Relaxed structures from a DFT study of atomic O adsorbed on Mo(110) precovered with 7.1 F per nm²

They can include metastable forms and reference structures, such as a clean host or a free molecule. Learned potentials proposed many of the starting structures, and made any amorphous part.

A slab (F8Mo64O), relaxed in rev-vdW-DF2 with the first 32 atoms held:
73
Lattice="10.9074 0 0 -3.6358 10.2836 0 0 0 22.5" pbc="T T F"
Mo 0 0 6
Mo 2.727 0 6
Mo 5.454 0 6
Mo 8.181 0 6
Mo -0.909 2.571 6
Mo 1.818 2.571 6
Mo 4.545 2.571 6
Mo 7.272 2.571 6
Mo -1.818 5.142 6
Mo 0.909 5.142 6
Mo 3.636 5.142 6
Mo 6.363 5.142 6
Mo -2.727 7.713 6
Mo 0 7.713 6
Mo 2.727 7.713 6
Mo 5.454 7.713 6
Mo 0.909 1.285 8.226
Mo 3.636 1.285 8.226
Mo 6.363 1.285 8.226
Mo 9.089 1.285 8.226
Mo 0 3.856 8.226
Mo 2.727 3.856 8.226
Mo 5.454 3.856 8.226
Mo 8.181 3.856 8.226
Mo -0.909 6.427 8.226
Mo 1.818 6.427 8.226
Mo 4.545 6.427 8.226
Mo 7.272 6.427 8.226
Mo -1.818 8.998 8.226
Mo 0.909 8.998 8.226
Mo 3.636 8.998 8.226
Mo 6.363 8.998 8.226
Mo 1.834 2.554 10.45
Mo 0.923 5.12 10.45
Mo -0.903 2.569 10.457
Mo 4.563 2.556 10.47
Mo 7.269 2.574 10.477
Mo 3.631 5.138 10.471
Mo 6.368 5.124 10.466
Mo 9.082 5.138 10.476
Mo -2.722 7.704 10.508
Mo -0.001 7.714 10.463
Mo 2.748 7.704 10.462
Mo 5.469 7.692 10.455
Mo -3.628 10.271 10.486
Mo -0.883 10.276 10.466
Mo 1.851 10.271 10.457
Mo 4.55 10.277 10.455
Mo 3.609 1.295 12.597
Mo 9.053 1.333 12.597
Mo -0.082 3.892 12.61
Mo 5.393 3.863 12.574
Mo -0.717 6.333 12.639
Mo 1.79 6.43 12.562
Mo -1.726 9.002 12.625
Mo 3.633 8.986 12.627
Mo 6.409 9.026 12.635
Mo 6.466 1.141 12.68
Mo 1.025 1.191 12.68
Mo 2.809 3.67 12.685
Mo 8.355 3.871 12.717
Mo 4.731 6.423 12.718
Mo 7.166 6.431 12.705
Mo 1.075 8.944 12.675
O 10.381 0.422 13.794
F 2.975 5.494 14.025
F 6.554 2.923 14.055
F 1.147 3.132 14.138
F -0.512 8.116 14.106
F 7.7 8.137 14.095
F 4.76 0.449 14.152
F 8.004 5.312 14.269
F 4.346 7.864 14.269

A slab (F8Mo64O), relaxed in rev-vdW-DF2 with the first 32 atoms held:
73
Lattice="10.9074 0 0 -3.6358 10.2836 0 0 0 22.5" pbc="T T F"
Mo 0 0 6
Mo 2.727 0 6
Mo 5.454 0 6
Mo 8.181 0 6
Mo -0.909 2.571 6
Mo 1.818 2.571 6
Mo 4.545 2.571 6
Mo 7.272 2.571 6
Mo -1.818 5.142 6
Mo 0.909 5.142 6
Mo 3.636 5.142 6
Mo 6.363 5.142 6
Mo -2.727 7.713 6
Mo 0 7.713 6
Mo 2.727 7.713 6
Mo 5.454 7.713 6
Mo 0.909 1.285 8.226
Mo 3.636 1.285 8.226
Mo 6.363 1.285 8.226
Mo 9.089 1.285 8.226
Mo 0 3.856 8.226
Mo 2.727 3.856 8.226
Mo 5.454 3.856 8.226
Mo 8.181 3.856 8.226
Mo -0.909 6.427 8.226
Mo 1.818 6.427 8.226
Mo 4.545 6.427 8.226
Mo 7.272 6.427 8.226
Mo -1.818 8.998 8.226
Mo 0.909 8.998 8.226
Mo 3.636 8.998 8.226
Mo 6.363 8.998 8.226
Mo -1.792 5.139 10.449
Mo 1.831 10.262 10.442
Mo 1.818 2.567 10.46
Mo 4.544 2.564 10.468
Mo 7.266 2.574 10.495
Mo 9.991 2.585 10.481
Mo 0.915 5.141 10.468
Mo 3.638 5.141 10.453
Mo 6.376 5.135 10.501
Mo 0.014 7.706 10.464
Mo 2.727 7.715 10.473
Mo 5.45 7.706 10.467
Mo 8.181 7.707 10.477
Mo -3.623 10.271 10.453
Mo -0.913 10.28 10.469
Mo 4.54 10.281 10.467
Mo 9.206 1.078 12.61
Mo 0.773 1.252 12.647
Mo 3.819 1.29 12.627
Mo 2.598 3.839 12.646
Mo 5.494 3.923 12.627
Mo 4.402 6.434 12.637
Mo -0.935 6.54 12.638
Mo 6.265 8.932 12.619
Mo 0.88 9.156 12.629
Mo 6.341 1.414 12.692
Mo 0.029 3.699 12.65
Mo 8.203 3.963 12.739
Mo 1.888 6.234 12.668
Mo 7.484 6.391 12.661
Mo 3.682 8.882 12.696
Mo -1.629 9.008 12.666
O 6.805 3.001 13.864
F 7.672 0.519 14.096
F 1.443 0.03 14.229
F 3.261 2.586 14.217
F 5.231 5.368 14.214
F 0.442 6.359 14.219
F 6.953 7.764 14.209
F 2.173 8.733 14.211
F -1.28 3.768 14.298

A slab (F8Mo64O), relaxed in rev-vdW-DF2 with the first 32 atoms held:
73
Lattice="10.9074 0 0 -3.6358 10.2836 0 0 0 22.5" pbc="T T F"
Mo 0 0 6
Mo 2.727 0 6
Mo 5.454 0 6
Mo 8.181 0 6
Mo -0.909 2.571 6
Mo 1.818 2.571 6
Mo 4.545 2.571 6
Mo 7.272 2.571 6
Mo -1.818 5.142 6
Mo 0.909 5.142 6
Mo 3.636 5.142 6
Mo 6.363 5.142 6
Mo -2.727 7.713 6
Mo 0 7.713 6
Mo 2.727 7.713 6
Mo 5.454 7.713 6
Mo 0.909 1.285 8.226
Mo 3.636 1.285 8.226
Mo 6.363 1.285 8.226
Mo 9.089 1.285 8.226
Mo 0 3.856 8.226
Mo 2.727 3.856 8.226
Mo 5.454 3.856 8.226
Mo 8.181 3.856 8.226
Mo -0.909 6.427 8.226
Mo 1.818 6.427 8.226
Mo 4.545 6.427 8.226
Mo 7.272 6.427 8.226
Mo -1.818 8.998 8.226
Mo 0.909 8.998 8.226
Mo 3.636 8.998 8.226
Mo 6.363 8.998 8.226
Mo 8.179 0 10.43
Mo 4.55 2.576 10.448
Mo 7.284 2.575 10.425
Mo 0.9 5.141 10.413
Mo 6.376 5.123 10.426
Mo -0.896 10.272 10.433
Mo 5.47 0.006 10.456
Mo -0.899 2.559 10.515
Mo 1.823 2.565 10.5
Mo -1.808 5.13 10.494
Mo 3.635 5.142 10.462
Mo -2.717 7.701 10.509
Mo 0.015 7.698 10.523
Mo 2.723 7.724 10.493
Mo 5.456 7.702 10.452
Mo -3.627 10.265 10.493
Mo 6.423 1.23 12.582
Mo 3.691 1.296 12.619
Mo 9.029 1.284 12.642
Mo 5.532 3.741 12.615
Mo 0.064 3.914 12.647
Mo 2.671 3.924 12.616
Mo 4.663 6.373 12.583
Mo 6.278 9.043 12.64
Mo 1.062 1.133 12.674
Mo 8.044 3.883 12.657
Mo -0.708 6.304 12.676
Mo 1.896 6.368 12.671
Mo 7.209 6.452 12.652
Mo 3.744 8.928 12.712
Mo -1.755 9.011 12.666
Mo 0.821 9.242 12.681
O 3.253 7.273 13.821
F 9.386 3.005 14.043
F 10.347 0.479 14.112
F 1.166 2.856 14.124
F 3.91 3.023 14.094
F 8.511 5.594 14.099
F -0.546 8.063 14.149
F 7.584 8.168 14.08
F 2.443 9.817 14.162

A slab (F8Mo64O), relaxed in rev-vdW-DF2 with the first 32 atoms held:
73
Lattice="10.9074 0 0 -3.6358 10.2836 0 0 0 22.5" pbc="T T F"
Mo 0 0 6
Mo 2.727 0 6
Mo 5.454 0 6
Mo 8.181 0 6
Mo -0.909 2.571 6
Mo 1.818 2.571 6
Mo 4.545 2.571 6
Mo 7.272 2.571 6
Mo -1.818 5.142 6
Mo 0.909 5.142 6
Mo 3.636 5.142 6
Mo 6.363 5.142 6
Mo -2.727 7.713 6
Mo 0 7.713 6
Mo 2.727 7.713 6
Mo 5.454 7.713 6
Mo 0.909 1.285 8.226
Mo 3.636 1.285 8.226
Mo 6.363 1.285 8.226
Mo 9.089 1.285 8.226
Mo 0 3.856 8.226
Mo 2.727 3.856 8.226
Mo 5.454 3.856 8.226
Mo 8.181 3.856 8.226
Mo -0.909 6.427 8.226
Mo 1.818 6.427 8.226
Mo 4.545 6.427 8.226
Mo 7.272 6.427 8.226
Mo -1.818 8.998 8.226
Mo 0.909 8.998 8.226
Mo 3.636 8.998 8.226
Mo 6.363 8.998 8.226
Mo 0.89 5.153 10.446
Mo 5.439 0.023 10.463
Mo 8.184 0.017 10.478
Mo 10.892 0.025 10.461
Mo -0.905 2.577 10.482
Mo 1.814 2.583 10.469
Mo 4.537 2.571 10.462
Mo 7.271 2.576 10.463
Mo 3.608 5.15 10.451
Mo 6.359 5.14 10.479
Mo 9.068 5.152 10.464
Mo -0.023 7.714 10.463
Mo 2.728 7.713 10.455
Mo 5.455 7.721 10.494
Mo 8.147 7.727 10.475
Mo -0.911 10.282 10.468
Mo 6.384 1.232 12.642
Mo 0.973 1.281 12.579
Mo 2.832 3.813 12.613
Mo 8.225 3.813 12.605
Mo 5.375 3.965 12.611
Mo -0.91 6.407 12.585
Mo 4.544 6.426 12.617
Mo 0.866 8.96 12.564
Mo 3.433 9.021 12.636
Mo 8.884 1.29 12.708
Mo 3.575 1.467 12.737
Mo -0.095 4.017 12.678
Mo 1.704 6.5 12.674
Mo 7.238 6.494 12.683
Mo 6.407 9.035 12.698
Mo -1.987 9.095 12.672
O 3.204 7.349 13.807
F -0.149 2.26 14.054
F 1.607 4.633 14.117
F 6.97 4.629 14.099
F -2.054 7.254 14.144
F -0.364 9.706 14.079
F 6.001 7.371 14.159
F 5.078 1.523 14.266
F 5.671 10.206 14.278

A slab (F8Mo64O), relaxed in rev-vdW-DF2 with the first 32 atoms held:
73
Lattice="10.9074 0 0 -3.6358 10.2836 0 0 0 22.5" pbc="T T F"
Mo 0 0 6
Mo 2.727 0 6
Mo 5.454 0 6
Mo 8.181 0 6
Mo -0.909 2.571 6
Mo 1.818 2.571 6
Mo 4.545 2.571 6
Mo 7.272 2.571 6
Mo -1.818 5.142 6
Mo 0.909 5.142 6
Mo 3.636 5.142 6
Mo 6.363 5.142 6
Mo -2.727 7.713 6
Mo 0 7.713 6
Mo 2.727 7.713 6
Mo 5.454 7.713 6
Mo 0.909 1.285 8.226
Mo 3.636 1.285 8.226
Mo 6.363 1.285 8.226
Mo 9.089 1.285 8.226
Mo 0 3.856 8.226
Mo 2.727 3.856 8.226
Mo 5.454 3.856 8.226
Mo 8.181 3.856 8.226
Mo -0.909 6.427 8.226
Mo 1.818 6.427 8.226
Mo 4.545 6.427 8.226
Mo 7.272 6.427 8.226
Mo -1.818 8.998 8.226
Mo 0.909 8.998 8.226
Mo 3.636 8.998 8.226
Mo 6.363 8.998 8.226
Mo 0.915 5.14 10.444
Mo 8.188 0.005 10.475
Mo -0.902 2.566 10.46
Mo 1.806 2.561 10.481
Mo 4.537 2.575 10.468
Mo 7.285 2.568 10.458
Mo -1.809 5.126 10.45
Mo 3.649 5.134 10.462
Mo 6.358 5.143 10.462
Mo -2.73 7.721 10.48
Mo 0.002 7.72 10.485
Mo 2.727 7.722 10.467
Mo 5.457 7.708 10.464
Mo -3.621 10.272 10.476
Mo -0.899 10.275 10.502
Mo 1.84 10.281 10.453
Mo 0.782 1.25 12.642
Mo 6.335 1.419 12.634
Mo 2.653 3.748 12.624
Mo 8.134 4 12.618
Mo 1.859 6.224 12.59
Mo 4.418 6.389 12.642
Mo 7.41 6.432 12.641
Mo 3.672 8.809 12.646
Mo 9.173 1.138 12.663
Mo 3.845 1.25 12.661
Mo 0.065 3.799 12.69
Mo 5.637 3.865 12.664
Mo -0.977 6.511 12.65
Mo 6.205 8.977 12.656
Mo -1.727 9.053 12.652
Mo 0.905 9.129 12.727
O 0.363 5.535 13.792
F 7.689 1.133 14.203
F 3.233 2.539 14.231
F 9.393 3.438 14.167
F 4.994 5.119 14.236
F 6.897 7.745 14.227
F -0.493 8.141 14.156
F 1.421 0.087 14.258
F 2.33 8.93 14.267
